Relaxed structures from a DFT study of one Re atom on free-standing pristine monolayer InSe

They can include metastable forms and reference structures, such as a clean host or a free molecule. Learned potentials proposed many of the starting structures, and made any amorphous part.

A slab (In32ReSe32, net moment 3 μB), relaxed in r2SCAN+rVV10:
65
Lattice="16.0297 0 0 -8.0149 13.8821 0 0 0 19" pbc="T T F"
Se 2.064 1.13 6.309
Se 8.067 11.529 6.309
Se 14.018 1.16 6.432
Se -0.002 4.692 6.354
Se -2.007 8.089 6.442
Se 2.001 8.099 6.427
Se 3.949 11.536 6.355
Se 0.004 11.574 6.443
Se 6.042 1.164 6.51
Se 4.021 4.611 6.499
Se 8.027 4.619 6.485
Se 6.031 8.093 6.498
Se 10.027 8.066 6.508
Se -3.977 11.55 6.476
Se 10.098 1.194 6.623
Se 12.03 4.538 6.622
In 0.077 2.348 7.545
In 6.019 12.64 7.546
In -6.02 12.73 7.648
In 3.977 2.272 7.725
In -1.973 5.791 7.743
In 1.987 5.793 7.709
In -0.001 9.255 7.714
In 3.991 9.263 7.709
In 8.035 9.3 7.724
In 2.012 12.693 7.745
In 8.03 2.333 7.806
In 6.03 5.773 7.769
In 10.01 5.76 7.804
In -3.987 9.234 7.757
In -1.977 12.716 7.759
In 12.142 2.243 7.961
In 0.011 2.205 10.318
In 6.11 12.769 10.319
In -6.161 12.812 10.449
In 3.885 2.258 10.537
In -1.988 5.781 10.527
In 1.966 5.777 10.493
In -4.014 9.257 10.537
In -0.009 9.259 10.507
In 3.995 9.291 10.493
In 8.002 9.387 10.536
In -2.01 12.728 10.539
In 2.014 12.712 10.528
In 7.98 2.343 10.583
In 6.006 5.786 10.553
In 9.975 5.798 10.582
In 12.135 2.247 10.819
Se 0 4.506 11.703
Se -4.087 11.613 11.7
Se 4.112 11.629 11.704
Se 9.957 1.126 11.845
Se 5.948 1.168 11.803
Se 3.966 4.607 11.767
Se 12.018 4.694 11.844
Se -1.995 8.098 11.804
Se 2.004 8.098 11.766
Se 6.008 8.143 11.766
Se 9.977 8.145 11.802
Se 0.003 11.56 11.805
Se 7.985 4.644 11.88
Re 15.744 0.164 11.991
Se 2.092 1.044 12.198
Se 8.155 11.548 12.197
Se 13.83 1.268 12.691

A slab (In32ReSe32, net moment 1 μB), relaxed in r2SCAN+rVV10:
65
Lattice="16.0297 0 0 -8.0149 13.8821 0 0 0 19" pbc="T T F"
Se 2.198 1.045 6.375
Se 13.83 1.048 6.377
Se -0.002 4.856 6.388
Se 8.013 4.636 6.822
Se 6.013 8.11 6.832
Se 10.013 8.11 6.831
Se -0.001 11.564 6.827
Se 6.011 1.158 6.906
Se 10.016 1.158 6.906
Se 3.988 4.62 6.89
Se 12.038 4.62 6.891
Se -2.011 8.086 6.92
Se 2.008 8.086 6.92
Se -4.015 11.574 6.922
Se 4.012 11.575 6.922
Se 8.013 11.615 6.915
In 0 2.323 7.049
In 3.889 2.255 8.055
In 8.014 2.35 8.146
In 12.137 2.255 8.057
In -1.896 5.702 8.084
In 1.892 5.703 8.083
In 6.023 5.799 8.117
In 10.003 5.8 8.117
In 8.013 9.257 8.127
In -6.011 12.874 8.086
In 6.009 12.876 8.086
In -4.033 9.242 8.159
In 4.03 9.243 8.16
In -0.002 9.28 8.153
In -1.974 12.71 8.157
In 1.971 12.711 8.157
In 0 2.228 9.717
In 3.905 2.234 10.887
In 12.121 2.234 10.889
In 8.014 2.344 10.916
In -1.87 5.676 10.924
In 1.867 5.677 10.922
In 6.02 5.802 10.9
In 10.007 5.802 10.9
In -4.028 9.251 10.929
In -0.002 9.268 10.933
In 4.025 9.252 10.93
In 8.013 9.276 10.909
In -1.977 12.712 10.94
In 1.974 12.712 10.94
In -6.017 12.949 10.927
In 6.014 12.949 10.926
Se 3.982 4.593 12.073
Se 12.044 4.593 12.074
Se -2.006 8.05 12.145
Se 2.003 8.05 12.145
Se -4.05 11.6 12.143
Se 4.047 11.6 12.143
Se 8.013 11.651 12.082
Se 6.003 1.172 12.151
Se 10.023 1.172 12.152
Re -0.002 2.165 12.165
Se 8.013 4.651 12.2
Se 6.026 8.103 12.208
Se 10.001 8.103 12.208
Se -0.002 11.552 12.258
Se -0.001 4.561 12.508
Se 2.163 1.172 12.624
Se 13.863 1.171 12.625

A slab (In32ReSe32, net moment 3 μB), relaxed in r2SCAN+rVV10:
65
Lattice="16.0297 0 0 -8.0149 13.8821 0 0 0 19" pbc="T T F"
Se 2.002 1.115 6.012
Se 6.024 1.114 6.025
Se 10.017 1.119 6.036
Se 14.01 1.114 6.025
Se -0.009 4.597 6.012
Se 4.013 4.597 6.012
Se 8.031 4.582 6.024
Se 12.003 4.582 6.024
Se -2.005 8.084 6.023
Se 2.002 8.079 6.026
Se 6.009 8.084 6.023
Se 10.017 8.064 6.036
Se -3.993 11.525 6.026
Se 0.001 11.535 6.037
Se 4.003 11.535 6.037
Se 7.997 11.525 6.026
In -0.007 2.277 7.251
In 4.011 2.277 7.251
In 8.02 2.279 7.308
In 12.014 2.279 7.308
In -2.021 5.759 7.282
In 2.002 5.754 7.252
In 6.025 5.759 7.282
In 10.017 5.751 7.31
In -4.01 9.219 7.311
In -0.005 9.226 7.308
In 4.01 9.226 7.308
In 8.014 9.219 7.311
In -6.013 12.675 7.282
In -2.002 12.685 7.308
In 2.002 12.691 7.315
In 6.006 12.685 7.308
In -0.044 2.255 10.044
In 4.049 2.255 10.044
In 2.002 5.795 10.045
In 8.023 2.283 10.098
In 12.011 2.283 10.098
In 10.017 5.749 10.101
In -2.046 5.772 10.091
In 6.051 5.772 10.09
In -4.008 9.219 10.102
In -0.01 9.226 10.098
In 4.014 9.225 10.098
In 8.013 9.219 10.102
In -6.013 12.635 10.089
In -2.003 12.681 10.098
In 2.002 12.69 10.105
In 6.008 12.68 10.098
Se 6.008 1.123 11.377
Se 10.017 1.125 11.382
Se 14.026 1.123 11.377
Se 2.002 1.167 11.39
Se 0.044 4.564 11.4
Se 3.961 4.564 11.399
Se 8.018 4.591 11.384
Se 12.016 4.59 11.384
Se -2.006 8.067 11.384
Se 2.002 8.06 11.376
Se 6.01 8.067 11.384
Se 10.017 8.063 11.376
Se -4.004 11.53 11.385
Se -0.004 11.532 11.383
Se 4.008 11.532 11.383
Se 8.009 11.53 11.385
Re 2.003 3.428 12.988

A slab (In32ReSe32, net moment 3 μB), relaxed in r2SCAN+rVV10:
65
Lattice="16.0297 0 0 -8.0149 13.8821 0 0 0 19" pbc="T T F"
Se -0.001 4.729 5.842
Se 3.919 11.517 5.842
Se 2.044 1.146 5.903
Se 14.037 1.15 5.893
Se 8.044 11.538 5.903
Se 4.039 4.624 6.031
Se -2.027 8.112 5.985
Se 1.98 8.111 5.952
Se 6.03 8.071 6.031
Se -4.011 11.57 6.003
Se -0.025 11.581 5.985
Se 6.051 1.174 6.083
Se 8.057 4.603 6.068
Se 10.023 8.054 6.084
Se 10.107 1.181 6.158
Se 12.045 4.538 6.157
In 0.021 2.386 7.053
In 5.958 12.67 7.053
In 1.987 5.798 7.214
In 3.987 9.261 7.213
In -6.036 12.739 7.222
In 3.981 2.294 7.271
In -1.966 5.802 7.271
In 6.05 5.761 7.322
In -4 9.263 7.297
In -0.018 9.265 7.254
In 8.018 9.287 7.271
In -2.008 12.714 7.297
In 2.007 12.683 7.271
In 8.066 2.308 7.382
In 10.049 5.741 7.382
In 12.174 2.226 7.514
In -0.134 2.571 9.818
In 5.721 12.713 9.818
In 2.01 5.834 9.998
In 3.968 9.224 9.998
In -0.035 9.275 10.049
In -5.993 12.714 10.014
In 3.859 2.324 10.077
In -1.986 5.82 10.063
In 6.069 5.751 10.109
In -4.024 9.268 10.079
In 7.932 9.378 10.077
In -2.023 12.733 10.079
In 1.982 12.691 10.062
In 8.108 2.293 10.167
In 10.083 5.713 10.167
In 12.675 1.937 10.337
Se 10.207 1.114 11.307
Se 5.932 1.181 11.322
Se 12.153 4.486 11.309
Se 3.978 4.642 11.322
Se 0.054 4.704 11.319
Se 1.979 8.112 11.309
Se 5.983 8.116 11.322
Se 9.957 8.154 11.322
Se 3.968 11.483 11.319
Re 15.034 0.575 11.372
Se 1.649 1.062 11.382
Se 8.047 4.609 11.448
Se -2.024 8.119 11.357
Se -4.028 11.58 11.353
Se -0.029 11.575 11.356
Se 7.919 11.922 11.382
Se 13.878 1.241 13.158

A slab (In32ReSe32, net moment 3 μB), relaxed in r2SCAN+rVV10:
65
Lattice="16.0297 0 0 -8.0149 13.8821 0 0 0 19" pbc="T T F"
Se 14.026 1.212 6.559
Se 2.059 1.138 6.775
Se 9.961 1.139 6.777
Se 6.011 1.15 6.846
Se 0.035 4.631 6.839
Se 4.016 4.627 6.822
Se 8.002 4.628 6.823
Se 11.983 4.631 6.839
Se -2.005 8.061 6.844
Se 2.014 8.105 6.828
Se 6.009 8.095 6.822
Se 10.007 8.105 6.827
Se -4.013 11.555 6.836
Se 0.003 11.555 6.835
Se 4.019 11.573 6.849
Se 8.001 11.572 6.849
In 0.021 2.259 7.975
In 12.002 2.257 7.974
In 6.01 12.861 8.022
In 4.01 2.319 8.106
In 8.01 2.321 8.107
In -2.006 5.732 8.112
In 2.031 5.798 8.108
In 6.009 5.789 8.106
In 9.988 5.798 8.109
In -4.007 9.24 8.106
In -0.003 9.24 8.106
In 4.018 9.257 8.109
In 8.002 9.255 8.108
In -6.019 12.732 8.109
In -2.004 12.706 8.107
In 2.009 12.732 8.11
Re 14.026 1.277 9.5
In 4.009 2.32 10.892
In 8.01 2.321 10.893
In -2.007 5.732 10.886
In 2.031 5.798 10.889
In 6.009 5.789 10.893
In 9.988 5.798 10.89
In -4.008 9.24 10.893
In -0.004 9.238 10.892
In 4.018 9.256 10.892
In 8.002 9.256 10.891
In -6.021 12.732 10.889
In -2.007 12.706 10.891
In 2.008 12.731 10.89
In 0.021 2.261 11.026
In 12.001 2.256 11.023
In 6.008 12.861 10.977
Se 7.999 11.572 12.15
Se 2.059 1.138 12.223
Se 9.961 1.138 12.222
Se 6.01 1.15 12.152
Se 0.035 4.633 12.16
Se 4.016 4.627 12.176
Se 8.002 4.628 12.176
Se 11.983 4.629 12.16
Se -2.006 8.06 12.155
Se 2.012 8.104 12.172
Se 6.01 8.095 12.178
Se 10.007 8.104 12.172
Se -4.015 11.556 12.163
Se 0.001 11.554 12.162
Se 4.017 11.573 12.151
Se 14.027 1.212 12.441

A slab (In32ReSe32, net moment 3 μB), relaxed in r2SCAN+rVV10:
65
Lattice="16.0297 0 0 -8.0149 13.8821 0 0 0 19" pbc="T T F"
Se 14.069 1.126 6.56
Se 2.023 1.185 6.842
Se 6.02 1.16 6.825
Se 10.027 1.162 6.846
Se 4.011 4.635 6.818
Se 8.013 4.626 6.817
Se 12.02 4.614 6.843
Se 0.012 4.682 6.775
Se -2.016 8.1 6.836
Se 1.996 8.1 6.848
Se 6.006 8.087 6.822
Se 10.018 8.085 6.827
Se 3.964 11.526 6.778
Se 7.999 11.533 6.843
Se -4.04 11.585 6.845
Se -0.009 11.577 6.838
In 12.135 2.247 8.018
In -0.04 2.358 7.977
In 5.952 12.731 7.979
In 4.033 2.332 8.107
In 8.02 2.321 8.105
In -2.001 5.772 8.106
In 2.011 5.782 8.105
In 6.015 5.779 8.101
In 10.015 5.772 8.104
In 4.01 9.245 8.107
In 8.011 9.22 8.111
In -4.02 9.261 8.106
In -0.018 9.264 8.111
In -6.054 12.749 8.116
In -2.017 12.731 8.107
In 2.013 12.726 8.11
Re 14.125 1.097 9.499
In 4.029 2.335 10.887
In 8.019 2.325 10.888
In -2.004 5.778 10.886
In 2.007 5.789 10.891
In 6.014 5.785 10.889
In 10.011 5.777 10.887
In 8.009 9.228 10.891
In -4.022 9.266 10.892
In -0.02 9.268 10.896
In 4.006 9.251 10.893
In -2.019 12.734 10.893
In 2.012 12.731 10.89
In -6.057 12.753 10.89
In 12.134 2.253 10.972
In -0.042 2.359 11.024
In 5.954 12.736 11.027
Se 10.026 1.17 12.147
Se 12.016 4.619 12.148
Se 2.022 1.191 12.161
Se 6.018 1.167 12.168
Se 4.01 4.641 12.172
Se 8.01 4.631 12.174
Se 0.009 4.687 12.219
Se -2.021 8.102 12.164
Se 1.994 8.104 12.156
Se 6.002 8.092 12.174
Se 10.015 8.089 12.169
Se 3.962 11.532 12.223
Se 7.998 11.538 12.166
Se -4.041 11.589 12.156
Se -0.011 11.583 12.165
Se 14.064 1.134 12.44

A slab (In32ReSe32, net moment 3 μB), relaxed in r2SCAN+rVV10:
65
Lattice="16.0297 0 0 -8.0149 13.8821 0 0 0 19" pbc="T T F"
Se -0.075 4.85 6.019
Se 13.858 1.203 6.083
Se 1.887 1.123 6.243
Se 3.987 4.662 6.233
Se 3.969 11.571 6.199
Se 9.899 1.171 6.291
Se 11.913 4.71 6.271
Se 1.986 8.164 6.288
Se -0.053 11.57 6.314
Se 5.928 1.107 6.38
Se 7.962 4.644 6.354
Se 6.033 8.141 6.354
Se 10.024 8.182 6.411
Se -2.106 8.26 6.394
Se 8.142 11.76 6.588
Se -4.308 11.801 7.021
In -0.136 2.493 7.188
In 3.854 2.34 7.515
In 11.942 2.357 7.477
In -2.052 5.843 7.469
In 1.944 5.8 7.463
In 1.996 12.724 7.525
In 5.924 12.818 7.454
In 7.913 2.316 7.601
In 5.941 5.802 7.601
In 9.946 5.839 7.63
In -0.004 9.281 7.62
In 3.998 9.306 7.563
In 8.005 9.367 7.63
In -1.982 12.72 7.705
In -4.079 9.323 7.806
In -6.352 13.254 8.336
In -0.023 2.337 9.945
In -1.974 5.654 10.246
In 5.99 12.8 10.226
In 3.393 2.002 10.266
In 11.957 2.32 10.263
In 1.994 5.7 10.255
In 4.075 9.251 10.35
In 2.194 12.683 10.314
In 7.879 2.235 10.389
In 5.907 5.675 10.389
In 9.93 5.762 10.425
In 0.113 9.157 10.41
In 8.102 9.296 10.402
In -1.539 12.53 10.445
In -3.915 9.004 10.557
Re 1.247 0.163 11.082
Se 5.735 0.988 11.544
Se 14.046 1.233 11.472
Se 3.879 4.381 11.53
Se 0.01 4.493 11.488
Se 8.132 11.832 11.472
In -4.589 12.866 11.512
Se 9.978 1.12 11.579
Se 12.007 4.609 11.575
Se 2.124 7.974 11.605
Se 6.06 8.067 11.614
Se 4.158 11.556 11.65
Se 7.925 4.541 11.68
Se -1.83 7.856 11.677
Se 9.985 8.056 11.799
Se 0.393 11.441 11.768
Se -3.121 11.013 12.157
Se 1.471 1.359 12.981

A slab (In32ReSe32, net moment 3 μB), relaxed in r2SCAN+rVV10:
65
Lattice="16.0297 0 0 -8.0149 13.8821 0 0 0 19" pbc="T T F"
Se 13.879 1.242 6.386
Se -0.063 4.882 6.505
Se 3.755 11.495 6.505
Se 9.919 1.173 6.765
Se 3.987 4.609 6.791
Se 7.997 4.637 6.807
Se 11.958 4.705 6.764
Se 1.92 8.146 6.774
Se 6.016 8.124 6.79
Se -2.148 8.276 6.848
Se -0.226 11.604 6.848
Se 1.881 1.119 6.916
Se 5.922 1.125 6.925
Se 10.001 8.189 6.924
Se 7.985 11.693 6.916
In -0.217 2.539 7.664
Se -4.458 11.828 7.7
In 5.707 12.8 7.664
In 12.011 2.32 7.905
In 1.947 5.801 7.98
In -2.036 5.885 7.973
In 3.964 9.294 7.98
In 1.9 12.702 7.974
In 3.886 2.316 8.117
In 7.957 2.332 8.105
In 5.985 5.798 8.06
In 9.973 5.824 8.105
In -0.068 9.294 8.106
In 7.951 9.357 8.116
In -4.094 9.315 8.318
In -2.1 12.769 8.318
In -6.756 13.154 8.799
In -0.06 2.292 10.41
In 6.002 12.789 10.41
In 12.182 2.221 10.702
In -1.888 5.699 10.754
In 2.049 5.722 10.77
In 6.063 5.754 10.843
In 4.084 9.246 10.77
In 2.137 12.667 10.755
In 4.056 2.3 10.904
In 8.078 2.296 10.89
In 10.065 5.736 10.89
In 0.07 9.214 10.895
In 8.051 9.218 10.903
In -3.842 9.011 11.063
In -1.71 12.702 11.063
Re -7.516 13.594 11.345
In -5.344 12.343 11.744
Se 10.163 1.113 12.021
Se 0.071 4.457 11.956
Se 12.133 4.523 12.021
Se 4.193 11.592 11.957
Se 14.229 1.04 12.109
Se 4.053 4.643 12.116
Se 2.108 8.038 12.054
Se 6.02 8.05 12.116
Se 6.077 1.173 12.244
Se 8.054 4.604 12.164
Se -1.8 7.884 12.236
Se 10.036 8.03 12.243
Se 0.288 11.498 12.236
Se 2.006 1.414 12.305
Se 7.8 11.437 12.302
Se -3.341 11.183 12.614

A slab (In32ReSe32, net moment 3 μB), relaxed in r2SCAN+rVV10:
65
Lattice="16.0297 0 0 -8.0149 13.8821 0 0 0 19" pbc="T T F"
Se 2.111 1.191 6.301
Se 8.04 11.458 6.302
Se 13.932 1.21 6.512
Se 6.064 1.138 6.711
Se 4.018 4.649 6.706
Se 8.014 4.628 6.713
Se 5.998 8.079 6.705
Se 10.061 8.062 6.71
Se 10.047 1.179 6.835
Se 12.018 4.591 6.836
Se -1.951 8.054 6.762
Se 2.013 8.094 6.761
Se 0.065 11.545 6.761
Se -4.051 11.594 6.888
Se 0.012 4.409 7.043
Se 4.203 11.668 7.047
In 3.94 2.256 7.831
In 8.032 9.341 7.831
In -6.278 12.88 7.769
In 0.069 1.85 7.957
In 8.007 2.34 8.027
In 2.032 5.763 8.028
In 6.018 5.781 7.998
In 9.992 5.778 8.026
In -3.985 9.214 7.997
In 4.041 9.24 8.029
In -1.956 12.725 7.998
In 6.449 12.896 7.959
In 12.127 2.253 8.088
In -2.004 5.748 8.072
In 0.025 9.242 8.055
In 2.035 12.744 8.073
Re -7.84 13.784 9.961
In 3.907 2.294 10.636
In 7.982 9.35 10.637
In 7.92 2.371 10.804
In -2.08 5.811 10.838
In 2.024 5.792 10.797
In 5.988 5.798 10.786
In 9.921 5.838 10.804
In -3.958 9.127 10.776
In 4.012 9.233 10.797
In -5.661 12.52 10.755
In -1.869 12.746 10.776
In 1.941 12.778 10.839
In 11.935 2.364 10.923
In 0.018 9.246 10.852
In -0.392 2.236 11.136
In 5.886 13.106 11.137
Se 1.943 1.055 11.928
Se 8.072 11.67 11.929
Se 5.896 1.176 12.014
Se -0.034 4.623 12.045
Se 3.994 4.562 12.026
Se 6.061 8.141 12.029
Se 9.945 8.187 12.015
Se 3.996 11.602 12.042
Se 9.884 1.203 12.117
Se 7.956 4.661 12.117
Se 11.916 4.721 12.115
Se 2.023 8.088 12.131
Se -3.819 11.458 12.081
Se -1.977 8.084 12.161
Se 0.025 11.553 12.163
Se 13.645 1.377 12.699

A slab (In32ReSe32, net moment 3 μB), relaxed in r2SCAN+rVV10:
65
Lattice="16.0297 0 0 -8.0149 13.8821 0 0 0 19" pbc="T T F"
Se 13.866 1.246 6.31
Se 2.122 1.239 6.486
Se 8 11.421 6.487
Se 9.893 1.128 6.697
Se 11.982 4.747 6.697
Se 7.993 4.637 6.795
Se -2.03 8.147 6.84
Se -0.058 11.563 6.84
Se 5.958 1.18 6.875
Se 4 4.617 6.92
Se 1.985 8.106 6.859
Se 6.014 8.105 6.92
Se 9.971 8.128 6.875
Se -0.013 4.552 6.988
Se 4.064 11.613 6.989
Se -4.227 11.693 7.139
In 11.984 2.333 7.745
In -0.052 2.005 7.803
In 6.251 12.921 7.805
In -6.452 12.978 8.038
In 3.89 2.259 8.134
In 7.989 2.332 8.078
In -2.056 5.805 8.072
In 6.027 5.772 8.14
In 9.987 5.793 8.078
In -4.056 9.27 8.142
In -0.02 9.264 8.136
In 8.001 9.379 8.134
In -2.043 12.756 8.143
In 1.957 12.756 8.072
In 2.003 5.795 8.155
In 3.995 9.246 8.155
Re 15.699 0.191 9.856
In 11.925 2.37 10.536
In -2.022 5.801 10.85
In 8.063 2.322 10.863
In 10.037 5.742 10.863
In 6.069 5.753 10.912
In 2.075 5.852 10.929
In -4.017 9.233 10.905
In 3.985 9.161 10.929
In 0 9.256 10.931
In -1.988 12.747 10.905
In 1.98 12.735 10.85
In 4.039 2.25 10.974
In 0.552 2.442 11.03
In 8.087 9.264 10.973
In 6.174 12.185 11.031
In -6.331 12.913 11.292
Se 14.091 1.12 11.492
Se -4.117 11.633 12.022
Se 10.127 1.184 12.071
Se 12.054 4.522 12.07
Se 6.109 1.168 12.191
Se 4.051 4.623 12.173
Se 8.066 4.6 12.194
Se 0.025 4.694 12.16
Se 10.058 8.012 12.191
Se -2.006 8.087 12.198
Se 6.038 8.066 12.173
Se 3.962 11.516 12.161
Se 0.009 11.578 12.199
Se 1.986 8.109 12.269
Se 2.271 1.26 12.69
Se 8.059 11.291 12.69

A slab (In32ReSe32, net moment 3 μB), relaxed in r2SCAN+rVV10:
65
Lattice="16.0297 0 0 -8.0149 13.8821 0 0 0 19" pbc="T T F"
Se 13.821 1.041 6.303
Se 2.197 1.054 6.336
Se 0.009 4.846 6.337
Se 6.009 1.165 6.845
Se 4.006 4.627 6.819
Se 8.029 4.635 6.761
Se 12.057 4.608 6.849
Se 2.011 8.095 6.843
Se 6.025 8.11 6.762
Se 10.026 8.104 6.775
Se -0.002 11.569 6.765
Se 10.018 1.16 6.86
Se -2.001 8.087 6.859
Se -4.017 11.577 6.863
Se 4.009 11.571 6.86
Se 8.016 11.611 6.851
In -0.005 2.311 6.996
In 12.146 2.239 8.012
In 3.897 2.27 8.008
In -1.881 5.709 8.03
In 1.912 5.715 8.008
In -6.015 12.872 8.034
In 6.008 12.872 8.011
In 8.011 2.351 8.091
In 6.039 5.802 8.051
In 10.018 5.793 8.062
In -4.023 9.245 8.099
In 4.038 9.235 8.09
In 0.006 9.285 8.091
In 8.022 9.253 8.065
In -1.975 12.717 8.093
In 1.97 12.708 8.102
In -0.183 2.198 9.66
In 3.89 2.266 10.842
In 1.899 5.712 10.842
In 6.047 5.807 10.834
In 10.034 5.791 10.845
In 8.028 9.269 10.847
In 12.201 2.223 10.854
In 8.01 2.346 10.861
In -1.829 5.672 10.866
In -4.015 9.25 10.87
In 4.035 9.242 10.86
In 0.008 9.28 10.873
In -1.979 12.722 10.875
In 1.986 12.716 10.884
In -6.021 12.938 10.872
In 6.03 12.939 10.853
Se 3.998 4.626 12.016
Se 12.081 4.593 12.02
Se 8.012 11.639 12.023
Se 5.98 1.18 12.092
Se 10.041 1.189 12.073
Re -0.219 2.177 12.108
Se 8.031 4.652 12.144
Se -1.99 8.045 12.082
Se 2.009 8.065 12.09
Se 6.039 8.104 12.144
Se 10.017 8.097 12.146
Se -4.047 11.605 12.083
Se 4.051 11.582 12.07
Se -0.003 11.567 12.195
Se 0.066 4.571 12.437
Se 2.004 1.241 12.451
Se 13.774 1.022 12.697

A slab (In32ReSe32, net moment 1 μB), relaxed in r2SCAN+rVV10:
65
Lattice="16.0297 0 0 -8.0149 13.8821 0 0 0 19" pbc="T T F"
Se 13.998 1.396 6.342
Se 3.794 11.485 6.341
Se 8.2 11.47 6.308
Se 5.975 1.183 6.766
Se 9.999 1.177 6.82
Se 11.996 4.644 6.848
Se 3.98 4.652 6.781
Se 7.981 4.659 6.767
Se -2.021 8.115 6.77
Se -0.019 11.594 6.847
Se 1.948 1.155 6.855
Se -0.02 4.633 6.867
Se 1.996 8.124 6.869
Se 9.997 8.118 6.865
Se 5.991 8.159 6.858
Se -4.027 11.588 6.864
In 5.996 12.742 7
In -0.144 2.256 8.038
In 12.093 2.263 8.01
In 3.992 9.422 8.039
In 7.999 9.421 8.017
In -6.154 12.668 8.016
In 2.091 12.702 8.009
In 3.987 2.341 8.069
In 7.966 2.35 8.055
In -2.029 5.831 8.097
In 2.001 5.793 8.107
In 5.984 5.8 8.071
In 9.969 5.784 8.096
In -3.993 9.254 8.106
In -0.047 9.264 8.096
In -2.02 12.782 8.093
In 6.178 12.634 9.664
In 12.104 2.261 10.844
In 7.959 2.355 10.838
In 2.098 12.694 10.842
In -0.195 2.216 10.875
In 3.97 2.339 10.851
In -2.03 5.825 10.879
In 1.993 5.798 10.878
In 5.978 5.816 10.853
In 9.973 5.788 10.865
In -4.005 9.262 10.888
In -0.043 9.268 10.878
In 3.999 9.486 10.877
In 7.986 9.481 10.859
In -6.207 12.65 10.857
In -2.021 12.776 10.863
Se 1.927 1.136 12.027
Se 10.006 1.172 12.018
Se 5.997 8.188 12.027
Se 5.975 1.199 12.148
Se -0.031 4.592 12.089
Se 11.998 4.612 12.095
Se 7.968 4.651 12.149
Se 9.961 8.127 12.078
Se 2.024 8.154 12.089
Se -4.05 11.617 12.078
Se 0.009 11.61 12.094
Re 6.205 12.623 12.112
Se 3.991 4.645 12.153
Se -2.017 8.113 12.2
Se 13.933 1.133 12.45
Se 3.988 11.675 12.45
Se 8.237 11.454 12.692

A slab (In32ReSe32, net moment 3 μB), relaxed in r2SCAN+rVV10:
65
Lattice="16.0297 0 0 -8.0149 13.8821 0 0 0 19" pbc="T T F"
Se -0.081 4.884 6.139
Se 13.835 1.221 6.243
Se 1.837 1.298 6.331
Se 3.913 11.575 6.338
Se 9.877 1.158 6.433
Se 4.003 4.656 6.397
Se 7.958 4.651 6.429
Se 11.929 4.724 6.422
Se 5.918 1.072 6.51
Se -2.044 8.227 6.47
Se 1.986 8.164 6.453
Se 6.058 8.176 6.486
Se 10.036 8.203 6.51
Se -0.07 11.555 6.491
Se 8.04 11.779 6.589
In -0.231 2.606 7.412
In 11.905 2.365 7.624
In -2.03 5.847 7.633
In 1.946 5.79 7.607
Se -4.24 11.706 7.602
In 5.842 12.821 7.598
In 3.877 2.333 7.699
In 7.899 2.343 7.723
In 5.97 5.827 7.718
In 9.923 5.844 7.728
In 4.008 9.309 7.703
In 1.972 12.727 7.706
In -0.005 9.265 7.802
In 8.035 9.415 7.757
In -4 9.07 7.982
In -1.822 12.801 7.989
In -6.827 13.534 8.276
In -4.865 12.259 10.132
In -0.095 2.206 10.175
In 11.892 2.335 10.405
In -1.926 5.628 10.421
In 1.997 5.64 10.393
In 5.959 12.825 10.39
In 3.635 1.877 10.475
In 7.869 2.29 10.513
In 5.944 5.7 10.502
In 9.924 5.803 10.522
In 4.07 9.249 10.483
In 8.11 9.362 10.538
In 2.125 12.677 10.504
In 0.093 9.149 10.601
In -3.81 8.861 10.741
In -1.582 12.65 10.765
Re 1.382 0.053 11.045
Se 0.035 4.417 11.647
Se 3.934 4.372 11.621
Se 8.114 11.855 11.637
Se 9.932 1.136 11.718
Se 13.911 1.238 11.655
Se 11.989 4.641 11.685
Se 2.136 7.939 11.723
Se 6.083 8.092 11.721
Se 5.883 1.112 11.809
Se 7.957 4.593 11.804
Se 4.122 11.547 11.791
Se -1.763 7.794 11.931
Se 9.988 8.075 11.912
Se -3.485 11.183 11.974
Se 0.336 11.414 11.983
Se 1.936 1.268 12.861

A slab (In32ReSe32, net moment 3 μB), relaxed in r2SCAN+rVV10:
65
Lattice="16.0297 0 0 -8.0149 13.8821 0 0 0 19" pbc="T T F"
Se 13.805 1.309 6.395
Se 8.038 11.297 6.396
Se 5.963 1.129 6.796
Se 9.957 1.171 6.826
Se 3.961 4.597 6.796
Se 7.959 4.593 6.808
Se 5.995 8.035 6.826
Se -1.983 8.108 6.785
Se 2.038 8.145 6.829
Se 0.06 11.571 6.829
Se 11.977 4.621 6.877
Se -0.03 4.688 6.882
Se 9.992 8.059 6.878
Se -3.968 11.51 6.882
Se 1.887 1.088 7.135
Se 4.302 11.737 7.153
In -0.371 2.344 7.946
In -6.168 12.387 7.946
In 6.584 13.053 7.89
In 4.014 2.316 8.12
In 7.953 2.296 8.104
In 12.014 2.251 8.077
In 5.966 5.737 8.104
In 9.945 5.74 8.116
In -2.071 5.838 8.112
In 2.032 5.824 8.109
In -3.993 9.167 8.111
In 0.012 9.26 8.103
In 4.069 9.286 8.119
In 7.958 9.276 8.08
In -1.954 12.727 8.109
In 2.063 12.76 8.119
Re 0.54 0.31 9.501
In 4.014 2.316 10.877
In 7.952 2.295 10.894
In 12.014 2.25 10.919
In 5.966 5.736 10.894
In 9.945 5.74 10.883
In -2.071 5.838 10.888
In 2.032 5.824 10.889
In -3.993 9.167 10.887
In 0.013 9.26 10.896
In 4.069 9.287 10.88
In 7.956 9.276 10.922
In -1.954 12.727 10.888
In 2.064 12.76 10.88
In -0.371 2.345 11.054
In -6.168 12.385 11.055
In 6.583 13.054 11.111
Se 4.302 11.736 11.848
Se 1.887 1.088 11.861
Se 11.977 4.621 12.122
Se -0.028 4.689 12.117
Se 9.992 8.059 12.121
Se -3.967 11.51 12.117
Se 5.962 1.129 12.201
Se 9.957 1.171 12.173
Se 3.961 4.596 12.202
Se 7.958 4.593 12.191
Se 5.994 8.034 12.174
Se -1.983 8.109 12.214
Se 2.038 8.145 12.169
Se 0.06 11.572 12.169
Se 13.804 1.311 12.604
Se 8.038 11.296 12.605
